Relaxed structures from a DFT study of rutile TiO2 with 1 Sn for Ti in 8 formula units; (001) film at 0% biaxial strain

They can include metastable forms, forms that only their symmetry keeps from distorting, and reference structures, such as a clean host or a free molecule. Many lattices were held, and may come from another functional. Learned potentials proposed many of the starting structures, and made any amorphous part.

A crystal, started in the rutile structure (SnTi7O16), relaxed in PBEsol while clamped as a (001) film:
{"group": "C2/m", "cell": {"a": 13.577, "b": 6.522, "c": 6.553, "beta": 118.82}, "sites": [["O", "4i", 0, 0.5, 0.3118], ["O", "4i", 0.0005, 0, 0.1946], ["O", "4i", 0.2483, 0.5, 0.9435], ["O", "4i", 0.2487, 0.5, 0.5548], ["O", "8j", 0.1237, 0.1942, 0.6233], ["O", "8j", 0.1327, 0.2984, 0.132], ["Sn", "2b", 0, 0.5, 0], ["Ti", "2c", 0, 0, 0.5], ["Ti", "4i", 0.1248, 0, 0.1101], ["Ti", "4i", 0.1271, 0.5, 0.6373], ["Ti", "4i", 0.2453, 0, 0.7259]]}

A crystal, started in the rutile structure (SnTi7O16), relaxed in r2SCAN+rVV10 while clamped as a (001) film:
{"group": "C2/m", "cell": {"a": 13.599, "b": 6.511, "c": 6.527, "beta": 118.68}, "sites": [["O", "4i", 0, 0.5, 0.6888], ["O", "4i", 0.0002, 0, 0.1947], ["O", "4i", 0.2485, 0.5, 0.9442], ["O", "4i", 0.2487, 0.5, 0.5541], ["O", "8j", 0.1239, 0.1944, 0.6236], ["O", "8j", 0.1319, 0.2987, 0.1316], ["Sn", "2b", 0, 0.5, 0], ["Ti", "2c", 0, 0, 0.5], ["Ti", "4i", 0.1251, 0, 0.1142], ["Ti", "4i", 0.1269, 0.5, 0.6344], ["Ti", "4i", 0.2456, 0, 0.7317]]}

A crystal, started in the rutile structure (SnTi7O16), relaxed in LDA while clamped as a (001) film:
{"group": "C2/m", "cell": {"a": 13.468, "b": 6.474, "c": 6.473, "beta": 118.72}, "sites": [["O", "4i", 0.0002, 0, 0.8118], ["O", "4i", 0.0004, 0.5, 0.695], ["O", "4i", 0.2485, 0, 0.4448], ["O", "4i", 0.2487, 0, 0.0535], ["O", "8j", 0.1237, 0.3053, 0.1237], ["O", "8j", 0.1327, 0.2021, 0.6323], ["Sn", "2c", 0, 0, 0.5], ["Ti", "2b", 0, 0.5, 0], ["Ti", "4i", 0.125, 0.5, 0.6188], ["Ti", "4i", 0.1274, 0, 0.1311], ["Ti", "4i", 0.2451, 0.5, 0.2379]]}
